Relaxed crystal structures

Hf2MoO7 (R3m), relaxed in r2SCAN+rVV10:
{"group": "R3m", "cell": {"a": 5.783, "c": 16.02}, "sites": [["Hf", "3a", 0, 0, 0], ["Hf", "3a", 0, 0, 0.2141], ["Mo", "3a", 0, 0, 0.4698], ["O", "3a", 0, 0, 0.574], ["O", "9b", 0.1567, 0.8433, 0.1091], ["O", "9b", 0.1641, 0.8359, 0.9377]]}

Hf2MoO7 (P21/c), relaxed in r2SCAN+rVV10:
{"group": "P2_1/c", "cell": {"a": 17.61, "b": 5.04, "c": 5.328, "beta": 97.93}, "sites": [["Hf", "4e", 0.08, 0.0382, 0.2005], ["Hf", "4e", 0.2118, 0.9639, 0.7802], ["Mo", "4e", 0.3714, 0.017, 0.2276], ["O", "4e", 0.0185, 0.3157, 0.3571], ["O", "4e", 0.1298, 0.75, 0.4578], ["O", "4e", 0.1608, 0.2399, 0.5126], ["O", "4e", 0.2657, 0.6639, 0.6339], ["O", "4e", 0.3168, 0.306, 0.3594], ["O", "4e", 0.3939, 0.8033, 0.4885], ["O", "4e", 0.4538, 0.1574, 0.1718]]}

Hf2MoO7 (P21/m), relaxed in r2SCAN+rVV10:
{"group": "P2_1/m", "cell": {"a": 6.214, "b": 7.409, "c": 7.031, "beta": 108.5}, "sites": [["Hf", "2a", 0, 0, 0], ["Hf", "2e", 0.5314, 0.25, -0.0141], ["Mo", "2e", 0.348, 0.25, 0.4059], ["O", "2e", 0.8629, 0.25, 0.9658], ["O", "4f", 0.2965, 0.0554, 0.9501], ["O", "4f", 0.1768, 0.0594, 0.3116], ["O", "2e", 0.572, 0.25, 0.2998], ["O", "2e", 0.4524, 0.25, 0.6689]]}

Hf2MoO7 (P21/c), relaxed in r2SCAN+rVV10:
{"group": "P2_1/c", "cell": {"a": 17.206, "b": 5.258, "c": 5.192, "beta": 96.97}, "sites": [["Hf", "4e", 0.0664, 0.9631, 0.2817], ["Hf", "4e", 0.2282, 0.0348, 0.6775], ["Mo", "4e", 0.3726, 0.9352, 0.1829], ["O", "4e", 0.0139, 0.2435, 0.0194], ["O", "4e", 0.1291, 0.6754, 0.1368], ["O", "4e", 0.1652, 0.3221, 0.8327], ["O", "4e", 0.2862, 0.6834, 0.9012], ["O", "4e", 0.2962, 0.1657, 1.0326], ["O", "4e", 0.4174, 0.8634, -0.1093], ["O", "4e", 0.4338, 0.1334, 0.3572]]}

Hf2MoO7 (P-1), relaxed in r2SCAN+rVV10:
{"group": "P-1", "cell": {"a": 35.698, "b": 5.222, "c": 5.243, "alpha": 89.49, "beta": 86.68, "gamma": 87.83}, "sites": [["Hf", "2i", 0.0315, 0.9501, 0.2444], ["Hf", "2i", 0.0313, 0.5329, 0.7448], ["Hf", "2i", 0.1092, 0.0146, 0.5471], ["Hf", "2i", 0.1094, 0.4326, 0.0467], ["Hf", "2i", 0.1727, 0.9186, 0.0334], ["Hf", "2i", 0.1726, 0.4943, 0.5338], ["Hf", "2i", 0.2501, 0.9733, 0.3358], ["Hf", "2i", 0.2502, 0.4032, 0.8348], ["Mo", "2i", 0.3195, 0.8581, 0.758], ["Mo", "2i", 0.3195, 0.484, 0.259], ["Mo", "2i", 0.4576, 0.8541, 0.1228], ["Mo", "2i", 0.4575, 0.3649, 0.6221], ["O", "2i", 0.0075, 0.2392, 0.0082], ["O", "2i", 0.0076, 0.2572, 0.5079], ["O", "2i", 0.0599, 0.6424, 0.0752], ["O", "2i", 0.0599, 0.8279, 0.5754], ["O", "2i", 0.0808, 0.3232, 0.7156], ["O", "2i", 0.0808, 0.1369, 0.2156], ["O", "2i", 0.1339, 0.7247, 0.7805], ["O", "2i", 0.1338, 0.7088, 0.2806], ["O", "2i", 0.1479, 0.2067, 0.8016], ["O", "2i", 0.1481, 0.2201, 0.3012], ["O", "2i", 0.203, 0.632, 0.843], ["O", "2i", 0.203, 0.7671, 0.3432], ["O", "2i", 0.2197, 0.2622, 0.5316], ["O", "2i", 0.2197, 0.1283, 0.0313], ["O", "2i", 0.2777, 0.6164, 0.5221], ["O", "2i", 0.2779, 0.7475, 0.0223], ["O", "2i", 0.283, 0.0985, 0.6485], ["O", "2i", 0.2829, 0.2625, 0.1494], ["O", "2i", 0.3415, 0.77, 0.4481], ["O", "2i", 0.3416, 0.5589, 0.9487], ["O", "2i", 0.349, 0.0537, 0.8854], ["O", "2i", 0.3492, 0.2718, 0.3865], ["O", "2i", 0.411, 0.8436, 0.1377], ["O", "2i", 0.4113, 0.4136, 0.6703], ["O", "2i", 0.4706, 0.6116, 0.8954], ["O", "2i", 0.4612, 0.1545, 0.3541], ["O", "2i", 0.4718, 0.1147, 0.8648], ["O", "2i", 0.4735, 0.6571, 0.4084]]}

Hf2MoO7 (P-1), relaxed in r2SCAN+rVV10:
{"group": "P-1", "cell": {"a": 5.139, "b": 4.959, "c": 19.009, "alpha": 94.32, "beta": 80.12, "gamma": 89.78}, "sites": [["Hf", "2i", 0.1978, 0.0573, 0.0601], ["Hf", "2i", 0.625, 0.5604, 0.0822], ["Hf", "2i", 0.0237, 0.5348, 0.2027], ["Hf", "2i", 0.4513, 1.0379, 0.2255], ["Mo", "2i", 0.9063, 0.1756, 0.3451], ["Mo", "2i", 0.3324, 0.6292, 0.3912], ["O", "2i", 0.9057, 0.8029, 0.035], ["O", "2i", 0.9157, 0.3236, 0.1106], ["O", "2i", 0.7127, 0.7513, 0.1794], ["O", "2i", 0.7493, 0.2793, 0.2573], ["O", "2i", 0.536, 0.2536, 0.0091], ["O", "2i", 0.285, 0.7818, 0.1306], ["O", "2i", 0.3631, 0.2884, 0.1503], ["O", "2i", 0.0802, 0.9021, 0.2611], ["O", "2i", 0.1976, 0.3778, 0.29], ["O", "2i", 0.4937, 0.8518, 0.3251], ["O", "2i", 0.586, 0.3573, 0.3888], ["O", "2i", -0.0476, 0.8919, 0.3901], ["O", "2i", 0.0499, 0.3882, 0.4155], ["O", "2i", 0.3446, 0.8024, 0.4691]]}

HfMo2O8 (C2/c), relaxed in r2SCAN+rVV10:
{"group": "C2/c", "cell": {"a": 19.037, "b": 5.316, "c": 4.958, "beta": 93.23}, "sites": [["Hf", "4e", 0, 0.2443, 0.25], ["Mo", "8f", 0.1346, 0.6966, 0.2112], ["O", "8f", 0.0611, 0.4222, 0.9652], ["O", "8f", 0.0607, 0.9133, 0.08], ["O", "8f", 0.175, 0.6122, 0.9009], ["O", "8f", 0.1891, 0.8882, 0.3884]]}

Hf2MoO7 (Cc), relaxed in r2SCAN+rVV10:
{"group": "Cc", "cell": {"a": 69.112, "b": 5.196, "c": 5.164, "beta": 93.96}, "sites": [["Hf", "4a", 0.0165, 0.7101, 0.27], ["Hf", "4a", 0.0568, 0.7895, 0.6404], ["Hf", "4a", 0.0898, 0.7136, 0.1832], ["Hf", "4a", 0.1301, 0.7832, 0.5485], ["Hf", "4a", 0.9838, 0.7898, 0.7251], ["Hf", "4a", 0.9435, 0.7107, 0.3541], ["Hf", "4a", 0.9105, 0.787, 0.8055], ["Hf", "4a", 0.2663, 0.7448, 0.0803], ["Mo", "4a", 0.1661, 0.6867, 0.0261], ["Mo", "4a", 0.8704, 0.7295, 0.3857], ["Mo", "4a", 0.2294, 0.8056, 0.6183], ["Mo", "4a", 0.3031, 0.8061, 0.5414], ["O", "4a", 0.0039, 0.9906, 0.0095], ["O", "4a", 0.0308, 0.3975, 0.135], ["O", "4a", 0.0423, 0.1022, 0.7748], ["O", "4a", 0.0696, 0.5082, 0.8987], ["O", "4a", 0.0769, 0.9929, 0.9261], ["O", "4a", 0.1052, 0.4242, 0.0272], ["O", "4a", 0.1144, 0.073, 0.7127], ["O", "4a", 0.1445, 0.4352, 0.7582], ["O", "4a", 0.1471, 0.9195, 0.8903], ["O", "4a", 0.1771, 0.6159, 0.7233], ["O", "4a", 0.1813, 0.8848, 0.1918], ["O", "4a", 0.9962, 0.5093, 0.9857], ["O", "4a", 0.9693, 0.1025, 0.8595], ["O", "4a", 0.9577, 0.3974, 0.2197], ["O", "4a", 0.9309, 0.994, 0.099], ["O", "4a", 0.9231, 0.5111, 0.0659], ["O", "4a", 0.8971, 0.0955, 0.9505], ["O", "4a", 0.8839, 0.4354, 0.2515], ["O", "4a", 0.8647, 0.9352, 0.1216], ["O", "4a", 0.8495, 0.6058, 0.4758], ["O", "4a", 0.2141, 0.6079, 0.4524], ["O", "4a", 0.2183, 0.8879, 0.9182], ["O", "4a", 0.2497, 0.076, 0.8719], ["O", "4a", 0.2496, 0.581, 0.7448], ["O", "4a", 0.2826, 0.0764, 0.2881], ["O", "4a", 0.2829, 0.5807, 0.4158], ["O", "4a", 0.3138, 0.8873, 0.239], ["O", "4a", 0.3186, 0.6079, 0.703]]}

Hf2MoO7 (P-1), relaxed in r2SCAN+rVV10:
{"group": "P-1", "cell": {"a": 6.372, "b": 6.3, "c": 6.236, "alpha": 95.63, "beta": 103.97, "gamma": 101.14}, "sites": [["Mo", "2i", 0.1982, 0.3256, 0.6143], ["Hf", "2i", 0.2429, 0.5995, 0.1972], ["Hf", "2i", 0.5892, 0.1046, 0.2709], ["O", "2i", 0.1671, 0.3016, 0.3198], ["O", "2i", 0.4571, 0.5459, 0.7558], ["O", "2i", 0.5225, 0.817, 0.4339], ["O", "2i", 0.6563, 0.1388, 0.9621], ["O", "2i", 0.8623, 0.3136, 0.5103], ["O", "2i", 0.8963, 0.5672, 0.1222], ["O", "2i", 0.1603, 1.0698, 0.7104]]}

Hf2MoO7 (P21), relaxed in r2SCAN+rVV10:
{"group": "P2_1", "cell": {"a": 7.085, "b": 5.024, "c": 13.239, "beta": 92.38}, "sites": [["Hf", "2a", 0.3821, 0.4397, 0.0561], ["Hf", "2a", 0.8959, 0.4871, 0.0807], ["Hf", "2a", 0.6502, 0.0083, 0.2173], ["Hf", "2a", 0.1572, 0.9603, 0.2158], ["Mo", "2a", 0.8862, 0.5194, 0.3493], ["Mo", "2a", 0.387, 0.4686, 0.3536], ["O", "2a", 0.0967, 0.1952, 0.0507], ["O", "2a", 0.6796, 0.2072, 0.0787], ["O", "2a", 0.5985, 0.7059, 0.0689], ["O", "2a", 0.1756, 0.6792, 0.1042], ["O", "2a", 0.3808, 0.2033, 0.1787], ["O", "2a", 0.9354, 0.2557, 0.2354], ["O", "2a", 0.879, 0.769, 0.1889], ["O", "2a", 0.4337, 0.7565, 0.2573], ["O", "2a", 0.6317, 0.3306, 0.3184], ["O", "2a", 0.2549, 0.1705, 0.3578], ["O", "2a", 0.1327, 0.6573, 0.3273], ["O", "2a", 0.76, 0.8185, 0.3636], ["O", "2a", 0.9194, 0.3809, 0.4631], ["O", "2a", 0.4254, 0.5764, 0.4716]]}

Hf2MoO7 (P-1), relaxed in r2SCAN+rVV10:
{"group": "P-1", "cell": {"a": 7.225, "b": 8.297, "c": 8.361, "alpha": 76.73, "beta": 92.44, "gamma": 91.35}, "sites": [["Hf", "2i", 0.8565, 0.9658, 0.1866], ["Hf", "2i", 0.3742, 0.9291, 0.1817], ["Hf", "2i", 0.0885, 0.6228, 0.1225], ["Hf", "2i", 0.6197, 0.6198, 0.1068], ["Mo", "2i", 0.1331, 0.2301, 0.3583], ["Mo", "2i", 0.6449, 0.2569, 0.345], ["O", "2i", 0.143, 0.0683, 0.2276], ["O", "2i", 0.6064, 0.03, 0.2713], ["O", "2i", 0.867, 0.7151, 0.2147], ["O", "2i", 0.3674, 0.6779, 0.1983], ["O", "2i", 0.8484, 0.5765, 0.9733], ["O", "2i", 0.5446, 0.3681, 0.1107], ["O", "2i", 0.1285, 0.8749, 0.0372], ["O", "2i", 0.618, 0.8835, 0.039], ["O", "2i", 0.872, 0.2204, 0.2577], ["O", "2i", 0.3779, 0.2317, 0.3795], ["O", "2i", 0.0906, 0.4454, 0.3411], ["O", "2i", 0.6694, 0.4655, 0.3541], ["O", "2i", 0.077, 0.1251, 0.554], ["O", "2i", 0.6772, 0.1613, 0.5549]]}

Hf2MoO7 (P21/c), relaxed in r2SCAN+rVV10:
{"group": "P2_1/c", "cell": {"a": 17.269, "b": 5.285, "c": 10.839, "beta": 103.1}, "sites": [["Hf", "4e", 0.0221, 0.0438, 0.3581], ["Hf", "4e", 0.1168, 0.5332, 0.6081], ["Hf", "4e", 0.1651, 0.0351, 0.8169], ["Hf", "4e", 0.4729, 0.5324, 0.1477], ["Mo", "4e", 0.2336, 0.5358, 0.0615], ["Mo", "4e", 0.4056, 0.0443, 0.9023], ["O", "4e", 0.0643, 0.6311, 0.0276], ["O", "4e", 0.0682, 0.2459, 0.2084], ["O", "4e", 0.0747, 0.7386, 0.7591], ["O", "4e", 0.0719, 0.1224, 0.9349], ["O", "4e", 0.1997, 0.6427, 0.4893], ["O", "4e", 0.1964, 0.1114, 0.4102], ["O", "4e", 0.2042, 0.2306, 0.6557], ["O", "4e", 0.2078, 0.7269, 0.2041], ["O", "4e", 0.3037, 0.0468, 0.8704], ["O", "4e", 0.3354, 0.5358, 0.0917], ["O", "4e", 0.4348, 0.2344, 0.759], ["O", "4e", 0.4385, 0.1348, 0.4713], ["O", "4e", 0.438, 0.6104, 0.5524], ["O", "4e", 0.4374, 0.725, 0.3099]]}
